Relaxed surfaces of Ge2TeSe (Pmc21)

Miller indices refer to the conventional cell with roughly a = 4.0 Å, b = 4.4 Å, c = 11.3 Å. A slab's termination, or an adsorbate's site, needn't be the most stable one. Unless it was free, the lattice is the bulk crystal's, which may come from another functional.

A (010) slab (12 Ge, 6 Se and 6 Te atoms), relaxed in r2SCAN+rVV10:
24
Lattice="3.9687 0 0 0 11.3572 0 0 0 29.2179" pbc="T T F"
Ge 0 5.144 7.682
Te 0 2.626 8.787
Ge 1.984 8.459 9.095
Se 1.984 5.916 9.153
Ge 1.984 2.994 10.66
Te 0 8.572 10.974
Se 1.984 0.514 11.167
Ge 0 5.873 11.748
Ge 0 0.237 12.818
Se 1.984 6.195 13.388
Te 0 2.902 13.542
Ge 1.984 8.681 13.801
Ge 1.984 3.002 15.417
Te 0 8.581 15.676
Se 1.984 0.517 15.83
Ge 0 5.915 16.4
Ge 0 0.194 17.47
Se 1.984 6.192 18.051
Te 0 2.893 18.244
Ge 1.984 8.672 18.558
Se 1.984 0.238 20.065
Ge 1.984 2.78 20.123
Te 0 8.305 20.43
Ge 0 10.822 21.535

A (013) slab (16 Ge, 8 Se and 8 Te atoms), relaxed in r2SCAN+rVV10 with the first 12 atoms held:
32
Lattice="3.9687 0 0 0 17.9289 0 0 0 26.2844" pbc="T T F"
Ge 1.984 0.61 11.165
Ge 1.984 10.132 11.621
Ge 0 14.779 11.707
Ge 0 6.764 12.485
Te 0 11.517 12.901
Te 0 2.66 12.989
Se 1.984 8.236 13.296
Se 1.984 17.272 13.354
Ge 1.984 4.189 14.094
Ge 0 0.428 14.637
Ge 1.984 13.71 14.55
Ge 0 10.342 15.414
Te 0 13.323 7.078
Se 1.984 10.111 7.519
Ge 1.984 14.835 8.209
Ge 1.984 7.683 8.337
Ge 0 11.205 8.808
Te 0 17.049 10.026
Te 0 8.201 10.135
Ge 0 3.354 10.267
Se 1.984 4.92 10.545
Se 1.984 13.671 10.455
Te 0 15.114 15.796
Te 0 6.157 15.942
Ge 1.984 7.976 15.928
Se 1.984 2.596 16.103
Se 1.984 11.786 16.264
Ge 1.984 17.429 17.519
Ge 0 3.256 17.642
Ge 0 14.03 18.303
Te 0 0.765 18.914
Se 1.984 15.475 19.132
